Relaxed crystal structures

ZrMoO4 (P2/c), relaxed in r2SCAN+U:
{"group": "P2/c", "cell": {"a": 4.803, "b": 5.684, "c": 5.314, "beta": 92.71}, "sites": [["Zr", "2f", 0.5, 0.6758, 0.25], ["Mo", "2e", 0, 0.1582, 0.25], ["O", "4g", 0.2203, 0.1105, 0.9197], ["O", "4g", 0.272, 0.3831, 0.4106]]}

ScMoO4 (P2/c), relaxed in r2SCAN+U:
{"group": "P2/c", "cell": {"a": 4.881, "b": 5.54, "c": 5.005, "beta": 93.33}, "sites": [["Sc", "2f", 0.5, 0.7017, 0.25], ["Mo", "2e", 0, 0.1895, 0.25], ["O", "4g", 0.2275, 0.0914, 0.9678], ["O", "4g", 0.2665, 0.3992, 0.4002]]}
